Relaxed structures from a DFT study of gaseous SeF3; name: selenium trifluoride

They can include metastable forms and fragments. An ion may have rearranged or come apart. Learned potentials proposed many of the starting structures.

The neutral form of SeF3 (3 F and 1 Se atoms, doublet), relaxed in ωB97X-D3(BJ):
4
pbc="F F F"
Se 0.307 -0.283 0.273
F -0.973 0.369 -0.646
F 1.084 -0.659 -1.299
F -0.419 0.573 1.672

The cation of SeF3 (3 F and 1 Se atoms, charge +1, singlet), relaxed in ωB97X-D3(BJ):
4
pbc="F F F"
Se -0.096 -0.58 0.188
F -1.241 0.191 -0.718
F 1.203 -0.23 -0.769
F 0.134 0.619 1.299

The anion of SeF3 (3 F and 1 Se atoms, charge -1, singlet), relaxed in ωB97X-D3(BJ):
4
pbc="F F F"
Se 0.388 -0.176 0.276
F -0.966 0.437 -0.687
F 1.082 -0.861 -1.377
F -0.504 0.6 1.788
